Relaxed point defects in BaUPt2 (Pmmn)

Each is one defect in a periodic cell, named by the atoms that it adds and removes. Nearby atoms may have rearranged, and its site needn't be the most stable one. Unless it was free, the lattice is the bulk crystal's, which may come from another functional.

One interstitial H atom (Ba8HPt16U8), relaxed in r2SCAN with the lattice free:
33
Lattice="-8.0692 -0.0028 0 12.1022 -4.3954 -12.2057 24.2013 -17.5903 -24.4115" pbc="T T T"
Ba 29.245 -20.923 -35.096
Ba 33.28 -20.921 -35.1
U 25.212 -18.729 -31.815
U 29.247 -18.718 -31.812
Pt 21.177 -18.708 -29.006
Pt 25.212 -18.725 -29.007
Pt 21.178 -16.526 -27.104
Pt 25.212 -16.524 -27.077
Ba 19.167 -14.324 -25.969
Ba 23.192 -14.323 -25.969
Ba 21.179 -12.126 -22.889
Ba 17.145 -12.127 -22.788
Pt 15.12 -14.335 -21.764
Pt 19.169 -14.333 -21.764
Pt 15.123 -12.128 -19.86
Pt 19.166 -12.127 -19.86
U 13.111 -9.924 -19.609
U 17.145 -9.932 -19.606
U 11.114 -12.13 -17.055
U 15.106 -12.128 -17.055
Pt 9.077 -9.948 -16.8
Pt 13.111 -9.928 -16.802
Pt 13.112 -7.729 -14.989
Pt 9.077 -7.731 -14.906
Ba 7.065 -5.533 -13.764
Ba 11.09 -5.533 -13.763
H 13.112 -7.729 -13.285
Pt 3.019 -5.526 -9.558
Pt 7.068 -5.524 -9.558
Pt 3.033 -3.332 -7.675
Pt 7.055 -3.332 -7.675
U -1.033 -3.333 -4.874
U 3.052 -3.334 -4.874
